Relaxed structures from a DFT study of these cases:
- bulk wurtzite Al0.67Sc0.33N; ordered alloy with zigzag chains of the rarer cation, stress-free
- bulk rock-salt HfN; stress-free
- a shorted capacitor of wurtzite Al0.67Sc0.33N (0001) between Hf-ended HfN(111) electrodes; 8 cation planes thick, ordered alloy with zigzag chains of the rarer cation, rock-salt HfN strained to fit the film, abrupt single-domain model

They can include metastable forms, forms that only their symmetry keeps from distorting, and reference structures, such as a clean host or a free molecule. Many lattices were held, and may come from another functional. Learned potentials proposed many of the starting structures, and made any amorphous part.

A periodic stack of film and electrode (16 Al, 12 Hf, 33 N and 8 Sc atoms), relaxed in r2SCAN+rVV10 with its third lattice vector free:
69
Lattice="5.6364 0 0 -2.8182 4.9051 0 -1.8953 -0.0083 29.8978" pbc="T T T"
N 2.905 1.782 1.829
N 0.086 3.125 1.831
N 5.501 0.001 2.109
Sc 1.957 0.001 2.363
Al -0.957 1.691 2.442
Al 1.861 3.216 2.441
N -1.042 1.796 4.323
N 1.776 3.11 4.323
N 2.028 0.001 4.538
Sc -0.077 0.001 4.786
Al 2.826 1.686 4.927
Al 0.008 3.221 4.927
N 2.903 1.787 6.807
N 0.085 3.118 6.807
N -0.155 0 6.981
Sc 1.933 0 7.273
Al -0.956 1.676 7.392
Al 1.862 3.229 7.392
N -1.029 1.777 9.277
N 1.789 3.127 9.277
N 2.015 -0.001 9.457
Sc -0.065 0 9.774
Al 2.825 1.676 9.855
Al 0.006 3.228 9.855
N 2.901 1.776 11.737
N 0.082 3.129 11.737
N -0.142 0 11.974
Sc 1.953 0 12.263
Al -0.961 1.694 12.33
Al 1.858 3.212 12.33
N -1.048 1.809 14.207
N 1.771 3.097 14.207
N 2.035 0.001 14.471
Sc -0.103 0.001 14.657
Al 2.835 1.703 14.83
Al 0.018 3.203 14.829
N 2.92 1.808 16.727
N 0.102 3.1 16.725
N -0.172 0.002 16.768
Sc 1.909 0.001 16.985
Al -0.933 1.643 17.29
Al 1.884 3.266 17.29
Hf -0.01 0.002 19.502
Hf 2.822 1.641 19.525
Hf 0.003 3.265 19.529
N 3.764 -0.001 20.834
N 0.939 1.637 20.831
N -1.881 3.268 20.831
Hf 1.874 0.003 22.026
Hf -0.939 1.635 22.036
Hf 1.881 3.27 22.038
N 2.814 1.635 23.349
N 0.013 -0.004 23.35
N -0.006 3.259 23.352
Hf 3.766 -0.007 24.677
Hf 0.942 1.621 24.691
Hf -1.881 3.265 24.693
N -0.942 1.606 25.876
N 1.875 3.284 25.876
N -0.931 4.896 25.86
Hf 2.821 1.601 27.2
Hf 0.002 3.282 27.198
Hf -0.013 -0.005 27.261
N 2.714 1.777 29.274
N -0.106 3.114 29.275
N 0.134 -0.008 29.439
Sc 3.68 -0.007 29.803
Al 0.932 1.663 29.837
Al -1.886 3.228 29.839
